Relaxed structures from a DFT study of an O vacancy in a stack of amorphous Al2O3 between TaN(001) electrodes with 4.8 more O per nm²

They can include metastable forms and reference structures, such as a clean host or a free molecule. Learned potentials proposed many of the starting structures, and made any amorphous part.

A periodic cell (Al74N65O122Ta65), relaxed in r2SCAN:
326
Lattice="11.2093 0 0 0 11.2093 0 0.498 0.6534 28.3626" pbc="T T T"
N 0.658 0.15 0.085
Ta 2.855 0.562 0.11
N 9.15 1.947 0.115
N 2.33 2.765 0.103
N 6.637 3.663 0.104
N 10.813 4.51 0.091
N 3.906 5.352 0.074
N 5.603 7.936 0.078
Ta 7.837 8.307 0.087
Ta 0.97 9.133 0.129
N 3.124 9.627 0.116
Ta 5.278 10.184 0.12
N 7.429 10.555 0.199
Ta 9.678 11.03 0.21
N 4.563 3.132 2.035
N 5.973 5.815 2.032
Ta 4.902 0.938 2.13
N 0.295 2.351 2.11
N 1.706 5.015 2.103
Ta 1.29 7.224 2.067
Ta 10.054 8.763 2.144
Ta 0.353 0.248 2.202
N 2.66 0.623 2.235
N 7.07 1.581 2.223
Ta 8.196 6.273 2.16
N 3.546 7.433 2.199
Ta 5.821 7.908 2.206
Ta 9.289 1.921 2.319
Ta 2.406 2.894 2.294
Ta 6.569 3.805 2.296
N 8.711 4.087 2.262
Ta 10.877 4.363 2.273
Ta 3.853 5.236 2.267
N 10.397 6.585 2.303
N 7.938 8.498 2.327
Ta 2.95 9.507 2.285
N 5.094 9.929 2.307
N 0.85 9.375 2.416
Ta 7.226 10.572 2.361
N 9.437 10.898 2.387
Ta 2.686 0.746 4.323
Ta 11.202 2.289 4.322
Ta 4.274 3.222 4.253
Ta 1.887 4.853 4.336
Ta 6.193 5.755 4.284
N 1.351 6.962 4.29
N 4.801 1.063 4.45
N 6.457 3.508 4.437
N 10.804 4.489 4.414
N 8.326 6.375 4.419
Ta 3.39 7.612 4.444
N 9.995 8.83 4.428
N 3.2 9.829 4.417
Ta 5.387 10.127 4.439
N 0.642 0.119 4.471
Ta 6.938 1.325 4.464
N 8.99 2.04 4.473
N 4.011 5.454 4.46
N 5.568 7.905 4.473
Ta 7.687 8.403 4.452
N 7.637 10.495 4.482
Ta 9.698 11.11 4.517
N 2.115 2.758 4.574
Ta 8.561 4.218 4.566
Ta 10.471 6.678 4.634
Ta 1.041 9.15 4.606
N 4.5 3.201 6.45
N 1.754 5.022 6.545
N 7.045 1.494 6.588
Ta 9.293 1.739 6.631
N 0.128 2.467 6.577
Ta 6.656 3.798 6.571
Ta 10.844 4.613 6.59
Ta 3.906 5.188 6.644
N 6.022 5.86 6.568
Ta 8.185 6.067 6.636
Ta 1.209 7.143 6.574
Ta 10.11 8.738 6.609
Ta 2.998 9.565 6.567
N 5.038 10.212 6.645
Ta 7.194 10.435 6.577
N 9.398 10.775 6.63
Ta 0.367 0.259 6.692
N 2.619 0.613 6.651
N 8.814 3.902 6.708
N 3.451 7.415 6.659
N 7.879 8.317 6.706
Ta 4.822 1.157 6.795
Ta 2.282 2.85 6.782
Ta 5.638 8.056 6.761
N 0.918 9.354 6.838
N 10.268 6.65 6.873
Ta 6.83 1.451 8.749
Ta 4.391 3.146 8.744
N 7.369 10.534 8.711
Ta 9.691 11.031 8.744
N 9.116 1.883 8.76
N 6.506 3.635 8.793
N 10.833 4.501 8.75
Ta 1.787 4.757 8.762
N 4.059 5.338 8.769
N 8.17 6.204 8.847
N 1.363 7.017 8.751
N 9.954 8.807 8.795
N 3.015 9.625 8.764
Ta 11.341 2.372 8.927
Ta 8.625 4.019 8.888
Ta 3.584 7.525 8.919
Ta 5.209 9.903 8.866
N 0.521 11.357 8.91
Ta 2.517 0.682 8.952
N 4.71 0.901 8.967
N 2.249 2.727 9.023
N 5.699 7.741 9.043
Ta 7.694 8.414 9.015
Ta 10.475 6.713 9.068
Ta 0.904 9.099 9.116
Ta 6.151 5.652 9.376
O 3.394 7.307 10.744
O 6.641 1.307 10.753
O 11.237 2.321 10.816
O 4.336 2.923 10.803
O 8.807 3.958 10.76
O 7.987 8.742 10.832
O 2.804 0.636 10.871
O 1.836 4.847 10.863
O 10.596 6.403 10.919
O 0.828 9.166 10.912
O 5.014 10.241 10.91
O 9.696 11.102 10.852
Al 4.745 0.997 10.985
O 6.194 5.35 11.165
Al 3.035 3.738 11.646
Al 10.631 1.048 11.836
Al 8.885 9.853 11.825
Al 0.71 5.823 11.89
Al 7.684 1.568 12.142
Al 9.645 3.847 12.282
Al 3.324 6.799 12.401
Al 4.302 9.556 12.379
O 9.357 2.099 12.586
Al 2.511 0.623 12.746
O 2.226 2.554 12.686
Al 6.787 4.686 12.734
O 1.553 7.177 12.716
Al 0.942 9.048 12.698
O 2.615 9.869 12.69
O 4.435 0.977 12.775
O 6.668 2.87 12.825
O 3.465 5.054 12.834
O 10.167 9.16 12.819
O 7.902 11.084 12.759
O 0.598 0.335 12.947
O 11.269 4.44 12.924
O 4.611 7.852 12.918
O 8.529 4.863 13.205
O 7.165 7.121 13.192
Al 1.178 3.328 13.817
Al 5.348 2.118 13.858
Al 6.107 8.331 13.886
Al 8.483 6.425 14.042
O 5.152 9.932 13.977
O 5.814 5.011 14.179
Al 4.104 4.384 14.429
O 10.069 7.051 14.534
Al 7.89 11.015 14.542
Al 9.953 9.027 14.593
O 7.859 9.16 14.565
O 0.61 9.252 14.642
O 2.506 11.475 14.663
O 6.603 1.084 14.802
Al 0.638 11.498 14.852
O 0.578 2.12 14.951
O 9.692 11.033 14.955
O 2.22 4.11 15.146
Al 3.844 10.428 15.144
Al 6.033 6.043 15.577
O 4.034 6.093 15.562
O 7.816 6.208 15.643
O 5.842 7.902 15.655
Al 10.803 5.937 15.763
O 1.283 6.523 15.822
O 3.152 8.863 15.796
Al 1.48 8.321 15.872
O 10.732 4.153 15.997
Al 1.144 3.141 16.329
Al 7.645 8.852 16.337
Al 6.256 0.762 16.52
O 9.571 9.052 16.487
Al 2.654 5.43 16.565
Al 4.284 7.783 16.633
O 7.591 10.715 16.559
O 4.729 11.066 16.584
O 0.341 11.184 16.664
Al 9.695 11.03 16.852
Al 9.544 3.449 17.138
O 7.976 4.096 17.146
O 9.896 6.367 17.215
O 9.619 1.707 17.346
O 6.007 5.574 17.292
O 2.065 2.065 17.42
O 3.944 4.229 17.373
O 6.138 2.088 17.538
Al 8.035 5.961 17.506
O 0.842 8.4 17.534
O 1.491 4.418 17.671
O 7.56 7.752 17.689
Al 10.313 7.985 17.718
Al 6.342 3.755 17.802
O 3.193 6.831 17.882
Al 1.442 0.475 17.964
O 4.956 8.824 17.994
Al 4.299 10.481 18.262
O 2.602 10.501 18.361
Al 2.995 3.26 18.514
O 10.142 3.972 18.747
Al 4.593 5.46 18.697
O 9.544 10.836 18.728
Al 1.847 7.688 18.863
Al 6.324 8.105 18.891
Al 9.928 1.336 19.079
Al 0.465 4.757 19.064
O 8.026 5.559 19.307
O 0.625 6.448 19.345
O 9.875 8.214 19.34
O 0.469 1.171 19.377
O 5.748 4.204 19.405
O 5.545 6.752 19.61
O 3.24 4.688 19.711
O 7.242 9.313 19.693
O 5.098 11.179 19.68
O 3.082 2.002 19.895
Al 8.992 9.652 20.03
Al 8.972 4.291 20.193
O 9.17 2.306 20.375
O 1.573 8.439 20.439
O 0.929 3.781 20.486
Al 6.556 5.512 20.533
Al 1.42 2.065 20.58
Al 11.045 7.651 20.602
Al 6.448 10.524 20.767
Al 4.376 1.168 21.026
O 8.187 10.99 21.069
O 10.053 5.346 21.272
O 7.557 4.25 21.371
Al 3.646 4.367 21.391
O 9.999 9.03 21.495
Al 8.7 1.288 21.745
O 4.942 5.521 21.711
O 7.667 6.85 21.832
O 5.932 0.681 21.851
O 5.87 9.163 21.871
Al 0.592 4.911 21.97
O 3.535 11.07 22.005
O 4.235 2.804 22.073
O 0.593 6.834 22.07
O 1.396 1.45 22.202
Al 1.75 8.196 22.326
O 10.154 0.613 22.549
O 2.337 4.915 22.529
Al 9.078 6.132 22.596
O 3.523 8.155 22.593
O 1.077 9.859 22.667
Al 6.865 8.024 22.843
Al 4.455 9.736 22.824
Al 10.523 10.081 22.756
O 11.121 3.558 22.949
Al 4.365 6.617 22.949
O 7.708 2.083 22.973
Al 7.426 3.811 23.043
Al 2.109 11.227 23.036
Al 11.188 1.856 23.327
Al 6.5 0.796 23.536
O 8.762 4.752 23.687
Al 4.53 3.049 23.843
O 5.812 7.034 23.838
O 9.81 7.176 23.869
O 5.97 4.137 23.967
O 7.797 8.832 24.064
O 5.61 10.352 24.086
O 1.579 7.837 24.33
O 5.126 1.527 24.43
O 3.861 5.709 24.378
O 3.182 10.307 24.372
Al 10.215 4.093 24.544
Al 2.287 4.914 24.516
O 10.336 9.793 24.5
O 1.067 0.807 24.552
O 9.979 2.315 24.635
O 2.869 3.178 24.558
O 0.472 5.247 24.568
O 7.789 11.433 24.68
Al 11.337 6.943 24.771
Al 5.526 5.554 25.089
Al 9.235 8.429 25.098
Al 7.005 9.937 25.293
Al 4.51 11.303 25.342
Al 2.489 8.933 25.362
Al 8.866 1.321 25.528
Al 2.072 1.997 25.581
Al 11.301 10.776 25.599
O 9.548 4.554 26.205
O 10.561 7.59 26.235
O 4.984 4.188 26.326
O 2.256 5.402 26.319
O 6.494 6.35 26.344
O 3.795 8.317 26.336
O 3.294 1.022 26.366
O 0.854 2.844 26.448
O 8.206 9.135 26.429
O 1.361 9.865 26.373
O 7.732 2.196 26.497
O 5.749 10.658 26.47
O 10.088 11.647 26.485
Ta 9.321 4.632 27.98
Ta 4.9 3.864 28.11
Ta 2.285 5.595 28.103
N 5.388 1.773 28.223
Ta 6.702 6.509 28.175
N 1.753 7.62 28.241
Ta 3.896 8.15 28.219
Ta 7.425 2.118 28.327
Ta 0.55 2.953 28.308
N 8.757 6.737 28.275
Ta 10.747 7.456 28.327
N 10.458 9.569 28.345

A periodic cell (Al74N65O122Ta65), relaxed in HSE06:
326
Lattice="11.2093 0 0 0 11.2093 0 0.498 0.6534 28.3626" pbc="T T T"
N 0.634 0.172 0.114
Ta 2.831 0.623 0.133
N 2.337 2.769 0.131
N 6.631 3.673 0.133
N 10.797 4.543 0.073
N 3.867 5.366 0.098
N 8.269 6.15 0.086
N 5.542 7.976 0.07
Ta 7.721 8.335 0.098
Ta 0.956 9.147 0.124
Ta 5.259 10.2 0.119
N 9.146 1.928 0.162
N 3.1 9.678 0.177
N 7.407 10.565 0.207
Ta 9.662 10.944 0.237
N 5.923 5.844 2.039
Ta 1.281 7.244 2.024
Ta 4.88 0.94 2.14
N 0.272 2.36 2.126
N 4.548 3.187 2.126
N 1.663 5.044 2.065
Ta 0.324 0.255 2.204
N 7.039 1.563 2.242
Ta 3.784 5.268 2.248
N 10.355 6.658 2.226
N 3.534 7.452 2.181
Ta 5.797 7.944 2.203
Ta 10.056 8.877 2.157
N 2.647 0.653 2.281
Ta 9.283 1.913 2.333
Ta 2.387 2.926 2.329
Ta 6.568 3.846 2.286
N 8.721 4.065 2.293
Ta 10.89 4.386 2.294
Ta 8.129 6.185 2.307
N 7.965 8.409 2.337
N 5.104 9.969 2.322
N 0.887 9.4 2.416
Ta 2.967 9.519 2.353
Ta 7.251 10.53 2.369
N 9.414 10.954 2.451
Ta 11.157 2.314 4.32
Ta 1.87 4.917 4.253
Ta 6.189 5.787 4.264
N 1.34 7.024 4.27
N 0.642 0.181 4.449
Ta 2.734 0.82 4.389
Ta 4.261 3.156 4.375
N 6.46 3.555 4.43
N 10.806 4.543 4.448
Ta 3.397 7.612 4.4
N 9.996 8.879 4.433
N 3.201 9.85 4.448
N 4.858 1.033 4.453
Ta 6.97 1.361 4.456
N 8.992 2.051 4.477
N 2.046 2.824 4.526
N 4.008 5.407 4.46
N 8.358 6.377 4.476
N 5.569 7.913 4.484
Ta 7.689 8.412 4.456
Ta 5.402 10.11 4.468
N 7.617 10.516 4.478
Ta 8.561 4.218 4.611
Ta 1.041 9.204 4.599
Ta 9.687 11.114 4.596
Ta 10.48 6.747 4.667
N 1.831 5.116 6.476
Ta 2.916 9.592 6.535
N 7.073 1.583 6.588
Ta 9.264 1.753 6.631
N 11.322 2.43 6.603
N 4.478 3.101 6.555
Ta 6.647 3.796 6.591
N 6.01 5.853 6.592
Ta 8.149 6.081 6.646
Ta 1.208 7.187 6.574
N 3.465 7.471 6.627
Ta 10.084 8.667 6.616
Ta 7.218 10.555 6.579
Ta 0.355 0.253 6.662
N 2.629 0.646 6.652
Ta 2.231 2.95 6.688
N 8.854 3.959 6.706
Ta 11.032 4.539 6.665
Ta 3.899 5.172 6.682
N 7.862 8.366 6.705
N 5.053 10.093 6.683
N 9.419 10.761 6.679
Ta 4.923 1.018 6.782
Ta 5.655 8.017 6.788
N 10.287 6.542 6.852
N 0.862 9.365 6.858
Ta 1.775 4.8 8.722
N 1.387 7.026 8.744
N 3.003 9.629 8.72
N 7.338 10.542 8.717
Ta 9.688 11.066 8.749
Ta 6.795 1.453 8.756
N 9.099 1.89 8.758
Ta 4.469 3.208 8.774
N 6.541 3.634 8.829
N 10.816 4.461 8.768
N 4.043 5.359 8.807
N 8.142 6.207 8.845
N 9.949 8.813 8.792
Ta 2.475 0.688 8.926
N 4.671 0.931 8.947
N 2.245 2.723 8.857
Ta 8.618 4.053 8.851
Ta 3.608 7.539 8.891
Ta 5.204 9.91 8.892
N 0.496 11.353 8.884
Ta 11.305 2.345 8.956
Ta 10.476 6.704 9.013
Ta 7.696 8.418 8.991
N 5.705 7.761 9.081
Ta 0.878 9.059 9.113
Ta 6.096 5.654 9.377
O 8.79 3.957 10.727
O 3.378 7.362 10.717
O 6.59 1.325 10.77
O 11.271 2.289 10.816
O 4.197 2.949 10.796
O 7.989 8.762 10.818
O 2.727 0.696 10.853
O 1.795 4.839 10.865
O 10.568 6.413 10.872
O 0.853 9.199 10.906
O 4.94 10.269 10.909
O 9.697 11.128 10.854
Al 4.689 1.028 10.966
O 6.145 5.332 11.159
Al 2.887 3.713 11.744
Al 8.887 9.865 11.805
Al 10.61 1.07 11.864
Al 0.659 5.829 11.853
Al 7.644 1.579 12.156
Al 9.586 3.895 12.257
Al 3.27 6.802 12.342
Al 4.245 9.597 12.387
O 9.329 2.136 12.577
Al 2.448 0.725 12.739
O 4.379 1.008 12.747
Al 6.703 4.681 12.744
O 1.516 7.189 12.679
Al 0.927 9.077 12.69
O 3.466 5.078 12.825
O 10.174 9.195 12.808
O 2.582 9.971 12.783
O 7.922 11.098 12.764
O 2.09 2.626 12.905
O 6.59 2.85 12.862
O 11.182 4.497 12.911
O 4.505 7.883 12.929
O 0.562 0.336 12.995
O 8.441 4.874 13.17
O 7.036 7.054 13.211
Al 5.318 2.042 13.906
Al 6.007 8.281 13.889
Al 8.429 6.429 14.004
O 5.17 9.929 13.959
Al 0.795 3.531 14.237
O 5.763 4.899 14.243
Al 4.009 4.522 14.461
O 10.023 7.077 14.458
O 7.905 9.119 14.542
Al 7.901 10.975 14.543
Al 9.946 8.969 14.571
O 0.606 9.243 14.641
O 2.691 0.433 14.764
O 6.598 1.026 14.802
Al 0.389 11.459 14.867
O 9.721 11.049 14.959
O 0.768 1.994 15.067
O 2.349 4.029 15.17
Al 3.915 10.388 15.169
Al 2.58 2.124 15.506
O 10.674 4.208 15.548
Al 6.041 6.002 15.596
O 4.014 6.072 15.596
O 7.816 6.23 15.617
Al 10.791 5.964 15.652
O 5.813 7.864 15.655
O 1.282 6.479 15.764
O 3.158 8.856 15.776
Al 1.492 8.282 15.858
Al 7.693 8.79 16.313
Al 6.312 0.717 16.538
O 9.598 9.021 16.473
O 7.641 10.67 16.527
Al 2.594 5.308 16.64
Al 4.245 7.732 16.649
O 4.793 11.01 16.61
O 0.365 11.125 16.675
Al 9.71 11.022 16.892
Al 9.764 3.445 16.957
O 8.151 4.071 17.073
O 9.655 1.698 17.247
O 9.937 6.326 17.152
O 2.537 1.851 17.262
O 6.104 5.467 17.277
O 3.989 4.212 17.353
O 6.288 2.057 17.526
Al 8.097 5.908 17.468
O 0.855 8.347 17.51
O 7.59 7.706 17.673
Al 10.34 7.937 17.705
Al 6.56 3.703 17.82
O 1.564 4.309 17.77
Al 1.538 0.476 17.904
O 3.156 6.814 17.866
O 4.96 8.768 18
Al 4.304 10.423 18.279
Al 2.984 3.234 18.436
O 2.606 10.424 18.352
O 10.219 3.886 18.68
Al 4.688 5.33 18.68
O 9.575 10.908 18.747
Al 1.845 7.645 18.856
Al 6.351 8.064 18.873
Al 10 1.449 18.989
Al 0.518 4.709 19.066
O 0.559 1.288 19.238
O 8.093 5.499 19.273
O 0.594 6.424 19.339
O 9.899 8.241 19.312
O 5.868 4.127 19.393
O 5.605 6.677 19.565
O 3.337 4.631 19.705
O 7.252 9.298 19.671
O 5.095 11.144 19.682
O 3.088 1.987 19.882
Al 9.007 9.679 20.006
Al 9.033 4.251 20.173
O 9.219 2.306 20.36
O 1.583 8.398 20.437
O 0.956 3.79 20.536
Al 6.611 5.472 20.519
Al 1.449 2.078 20.566
Al 11.052 7.654 20.592
Al 6.446 10.496 20.764
Al 4.365 1.146 21.015
O 8.173 10.981 21.058
O 10.075 5.309 21.281
O 7.617 4.246 21.38
Al 3.663 4.358 21.392
O 10.005 9.039 21.471
Al 8.706 1.276 21.711
O 4.971 5.503 21.713
O 7.691 6.836 21.833
O 5.912 0.649 21.85
O 5.879 9.139 21.879
Al 0.608 4.908 21.991
O 3.526 11.047 21.998
O 4.224 2.789 22.077
O 0.574 6.836 22.081
O 1.369 1.418 22.172
Al 1.754 8.179 22.328
O 10.142 0.602 22.548
O 2.365 4.948 22.541
Al 9.091 6.098 22.595
O 3.529 8.135 22.613
O 1.073 9.841 22.668
Al 10.52 10.071 22.75
Al 4.459 9.725 22.819
O 7.701 2.062 22.939
Al 6.874 7.997 22.851
O 11.157 3.556 22.996
Al 7.441 3.793 23.045
Al 4.371 6.584 22.959
Al 2.1 11.215 23.024
Al 11.178 1.847 23.323
Al 6.491 0.788 23.528
O 8.774 4.733 23.707
Al 4.526 3.043 23.838
O 5.827 6.999 23.843
O 9.792 7.167 23.882
O 5.983 4.113 23.981
O 7.78 8.823 24.086
O 5.595 10.341 24.096
O 1.574 7.84 24.349
O 5.115 1.518 24.425
O 3.88 5.691 24.407
O 3.164 10.325 24.377
O 1.057 0.814 24.546
Al 2.295 4.914 24.542
O 10.324 9.786 24.498
O 9.964 2.305 24.641
O 2.87 3.173 24.566
Al 10.226 4.085 24.574
O 0.477 5.257 24.591
O 7.765 11.442 24.697
Al 11.326 6.95 24.77
Al 5.547 5.541 25.106
Al 9.22 8.426 25.109
Al 6.983 9.941 25.296
Al 4.492 11.308 25.345
Al 2.477 8.949 25.372
Al 8.858 1.315 25.55
Al 2.061 1.998 25.588
Al 11.286 10.785 25.588
O 9.548 4.549 26.248
O 10.544 7.58 26.249
O 3.284 1.036 26.392
O 5.019 4.189 26.373
O 2.26 5.351 26.352
O 6.498 6.359 26.373
O 3.787 8.38 26.36
O 8.175 9.134 26.449
O 1.341 9.885 26.375
O 7.741 2.192 26.537
O 0.852 2.836 26.473
O 5.733 10.677 26.48
O 10.075 11.628 26.498
Ta 9.338 4.623 28.019
Ta 4.944 3.851 28.141
Ta 2.231 5.536 28.134
N 5.367 1.764 28.229
Ta 6.682 6.561 28.191
N 1.766 7.622 28.163
Ta 3.844 8.185 28.248
Ta 0.535 3.006 28.321
Ta 10.871 7.515 28.328
N 10.409 9.511 28.345
Ta 7.397 2.135 28.351

A periodic cell (Al74N65O122Ta65), relaxed in HSE06:
326
Lattice="11.2093 0 0 0 11.2093 0 0.498 0.6534 28.3626" pbc="T T T"
N 0.658 0.161 0.107
Ta 2.838 0.628 0.125
N 9.133 1.963 0.129
N 2.341 2.784 0.142
N 10.796 4.519 0.084
N 3.924 5.343 0.105
N 5.616 7.962 0.122
Ta 7.831 8.277 0.07
N 9.948 8.854 0.071
N 3.132 9.662 0.145
Ta 5.246 10.217 0.118
N 6.586 3.659 0.151
Ta 0.993 9.133 0.167
N 7.408 10.539 0.232
Ta 9.677 11.056 0.236
Ta 8.285 6.295 2.008
Ta 4.859 0.962 2.124
N 0.269 2.359 2.124
N 4.545 3.18 2.147
N 1.665 5.009 2.103
N 6.035 5.873 2.126
Ta 1.248 7.235 2.095
Ta 0.352 0.247 2.212
N 3.515 7.429 2.164
Ta 10.116 8.855 2.201
N 2.641 0.636 2.268
N 7.029 1.524 2.252
Ta 9.259 1.904 2.311
Ta 2.4 2.9 2.333
Ta 6.569 3.822 2.335
N 8.685 4.086 2.251
Ta 10.815 4.365 2.281
Ta 3.839 5.273 2.279
N 10.408 6.654 2.27
Ta 5.779 7.987 2.276
N 7.955 8.439 2.314
Ta 2.98 9.504 2.304
N 5.099 10.013 2.333
N 0.911 9.392 2.441
Ta 7.251 10.498 2.368
N 9.421 10.916 2.411
Ta 11.153 2.309 4.324
Ta 1.933 4.927 4.283
Ta 6.171 5.742 4.327
N 8.296 6.35 4.338
N 1.332 6.998 4.322
Ta 2.702 0.808 4.383
Ta 4.236 3.144 4.41
N 10.815 4.533 4.432
Ta 3.426 7.612 4.399
Ta 7.674 8.361 4.442
N 10.008 8.867 4.432
N 3.201 9.85 4.438
N 0.623 0.157 4.458
N 4.84 1.043 4.451
Ta 6.981 1.316 4.47
N 8.976 2.068 4.468
N 2.019 2.827 4.523
N 6.445 3.504 4.452
N 4.036 5.412 4.492
N 5.569 7.912 4.537
Ta 5.391 10.134 4.491
N 7.625 10.457 4.47
Ta 9.668 11.114 4.53
Ta 8.537 4.242 4.562
Ta 1.062 9.181 4.627
Ta 10.424 6.718 4.652
N 1.818 5.117 6.487
N 7.063 1.591 6.598
Ta 9.24 1.761 6.621
N 11.314 2.414 6.604
N 4.473 3.102 6.569
Ta 6.621 3.824 6.562
N 6.01 5.872 6.64
Ta 8.178 6.123 6.631
Ta 1.2 7.196 6.574
N 3.452 7.474 6.635
Ta 10.063 8.661 6.601
Ta 2.905 9.597 6.552
Ta 7.221 10.553 6.567
N 9.427 10.766 6.632
Ta 0.35 0.26 6.662
N 2.631 0.642 6.655
Ta 2.225 2.943 6.685
N 8.823 3.961 6.679
Ta 11.024 4.51 6.654
Ta 3.9 5.185 6.708
N 7.846 8.372 6.713
N 5.046 10.092 6.687
Ta 4.928 1.018 6.787
Ta 5.637 8.018 6.836
N 10.311 6.524 6.862
N 0.839 9.361 6.858
Ta 1.759 4.804 8.722
N 1.369 7.03 8.746
N 2.992 9.636 8.738
N 7.346 10.555 8.716
Ta 9.681 11.074 8.729
Ta 6.797 1.45 8.756
N 9.095 1.908 8.756
Ta 4.457 3.216 8.778
N 6.548 3.648 8.796
N 10.804 4.458 8.758
N 4.028 5.366 8.833
N 8.141 6.208 8.837
N 9.937 8.812 8.781
Ta 2.469 0.686 8.928
N 4.67 0.941 8.948
N 2.229 2.724 8.857
Ta 8.635 4.063 8.858
Ta 3.602 7.543 8.904
Ta 5.201 9.913 8.898
N 0.493 11.356 8.884
Ta 11.288 2.338 8.958
Ta 10.45 6.711 9.026
Ta 7.68 8.429 8.996
N 5.695 7.768 9.125
Ta 0.869 9.063 9.109
Ta 6.086 5.665 9.376
O 8.797 3.972 10.723
O 3.357 7.379 10.733
O 6.586 1.336 10.769
O 11.26 2.292 10.815
O 4.19 2.955 10.8
O 7.986 8.766 10.825
O 9.689 11.135 10.847
O 2.724 0.703 10.856
O 1.781 4.84 10.865
O 10.558 6.408 10.877
O 0.836 9.202 10.904
O 4.937 10.278 10.918
Al 4.683 1.033 10.97
O 6.149 5.326 11.156
Al 2.877 3.716 11.745
Al 8.886 9.87 11.802
Al 10.603 1.068 11.863
Al 0.654 5.831 11.86
Al 7.638 1.577 12.159
Al 9.582 3.897 12.264
Al 3.258 6.806 12.351
Al 4.237 9.591 12.386
O 9.322 2.14 12.574
Al 2.444 0.727 12.741
Al 6.697 4.68 12.743
O 1.503 7.192 12.686
Al 0.918 9.082 12.688
O 4.374 1.019 12.751
O 3.452 5.081 12.828
O 10.17 9.201 12.809
O 2.576 9.974 12.782
O 7.921 11.1 12.768
O 2.078 2.63 12.905
O 6.589 2.851 12.865
O 11.176 4.499 12.914
O 4.495 7.88 12.94
O 0.557 0.338 12.995
O 8.434 4.878 13.165
O 7.036 7.068 13.21
Al 5.315 2.048 13.91
Al 5.996 8.279 13.893
Al 8.423 6.433 14.004
O 5.166 9.929 13.958
Al 0.796 3.527 14.235
O 5.756 4.907 14.236
Al 4.005 4.521 14.461
O 10.019 7.079 14.458
Al 7.903 10.979 14.546
Al 9.941 8.97 14.571
O 7.914 9.124 14.554
O 0.602 9.247 14.642
O 2.689 0.436 14.765
O 6.596 1.028 14.803
Al 0.388 11.457 14.868
O 9.721 11.056 14.964
O 0.764 1.993 15.071
O 2.346 4.024 15.173
Al 3.913 10.389 15.169
Al 2.572 2.123 15.514
O 10.673 4.207 15.547
Al 6.038 5.999 15.597
Al 10.789 5.963 15.649
O 4.008 6.066 15.598
O 7.814 6.214 15.613
O 5.805 7.857 15.653
O 1.28 6.479 15.763
O 3.155 8.857 15.776
Al 1.489 8.282 15.856
Al 7.706 8.809 16.326
Al 6.309 0.719 16.539
O 9.602 9.028 16.481
O 7.641 10.677 16.535
Al 2.594 5.306 16.641
Al 4.242 7.731 16.648
O 4.791 11.011 16.611
O 0.37 11.125 16.678
Al 9.717 11.026 16.896
Al 9.769 3.445 16.958
O 8.154 4.066 17.076
O 9.936 6.327 17.149
O 9.662 1.698 17.25
O 2.537 1.848 17.267
O 6.105 5.462 17.277
O 3.989 4.211 17.356
O 6.284 2.057 17.529
Al 8.097 5.906 17.462
O 0.856 8.348 17.509
O 7.589 7.705 17.666
Al 10.344 7.934 17.707
Al 6.565 3.701 17.823
O 1.566 4.307 17.771
Al 1.54 0.473 17.909
O 3.155 6.815 17.864
O 4.961 8.768 17.999
Al 4.304 10.421 18.279
Al 2.986 3.234 18.44
O 2.607 10.42 18.356
O 10.224 3.886 18.68
Al 4.692 5.327 18.68
O 9.582 10.909 18.749
Al 1.847 7.647 18.853
Al 6.353 8.064 18.869
Al 10.006 1.45 18.992
Al 0.521 4.71 19.068
O 0.564 1.285 19.244
O 8.096 5.499 19.269
O 0.597 6.426 19.335
O 9.899 8.238 19.313
O 5.873 4.126 19.396
O 5.607 6.677 19.563
O 3.34 4.629 19.707
O 7.257 9.3 19.664
O 5.097 11.144 19.681
O 3.094 1.986 19.886
Al 9.012 9.679 20.006
Al 9.037 4.251 20.168
O 9.221 2.306 20.359
O 1.586 8.399 20.434
O 0.963 3.789 20.536
Al 6.617 5.476 20.519
Al 1.455 2.076 20.57
Al 11.055 7.652 20.592
Al 6.451 10.498 20.758
Al 4.37 1.147 21.017
O 8.177 10.979 21.057
O 10.082 5.307 21.274
O 7.624 4.248 21.378
Al 3.669 4.357 21.394
O 10.014 9.04 21.468
Al 8.711 1.275 21.709
O 4.977 5.502 21.712
O 5.919 0.651 21.845
O 7.689 6.831 21.821
O 5.883 9.139 21.87
Al 0.618 4.906 21.99
O 3.534 11.048 22.006
O 4.228 2.789 22.082
O 0.585 6.833 22.078
O 1.379 1.418 22.178
Al 1.763 8.179 22.32
O 10.15 0.602 22.541
O 2.373 4.949 22.542
Al 9.09 6.09 22.582
O 3.537 8.136 22.605
O 1.084 9.84 22.665
Al 10.531 10.073 22.746
Al 6.878 7.996 22.839
Al 4.469 9.723 22.816
O 7.706 2.064 22.936
O 11.164 3.554 22.994
Al 7.444 3.793 23.042
Al 4.375 6.584 22.953
Al 2.107 11.213 23.03
Al 11.185 1.843 23.323
Al 6.497 0.789 23.522
O 8.78 4.729 23.701
Al 4.53 3.046 23.844
O 5.831 7.003 23.836
O 9.801 7.162 23.856
O 5.987 4.116 23.98
O 7.791 8.828 24.062
O 5.604 10.342 24.092
O 1.585 7.837 24.336
O 5.122 1.519 24.423
O 3.883 5.698 24.405
O 3.174 10.316 24.385
O 10.336 9.787 24.493
O 1.065 0.805 24.551
O 9.974 2.297 24.638
O 2.874 3.183 24.576
Al 10.232 4.079 24.567
Al 2.301 4.924 24.559
O 0.487 5.252 24.599
Al 11.333 6.948 24.749
O 7.776 11.443 24.686
Al 5.544 5.543 25.102
Al 9.229 8.419 25.086
Al 7.004 9.941 25.288
Al 4.505 11.308 25.343
Al 2.469 8.948 25.367
Al 8.867 1.309 25.546
Al 2.068 1.995 25.585
Al 11.295 10.768 25.603
O 9.55 4.521 26.231
O 10.554 7.583 26.217
O 3.292 1.033 26.385
O 4.996 4.164 26.357
O 2.277 5.42 26.369
O 6.441 6.353 26.388
O 3.775 8.34 26.359
O 8.204 9.134 26.421
O 1.345 9.861 26.392
O 7.743 2.172 26.54
O 0.865 2.836 26.476
O 5.744 10.665 26.477
O 10.083 11.624 26.506
Ta 9.301 4.654 27.995
Ta 4.925 3.832 28.122
Ta 2.315 5.653 28.148
N 8.707 6.741 28.122
N 5.377 1.772 28.211
Ta 6.683 6.525 28.216
Ta 3.919 8.166 28.212
Ta 0.533 2.941 28.326
Ta 10.68 7.37 28.304
N 1.762 7.649 28.306
Ta 7.419 2.1 28.359
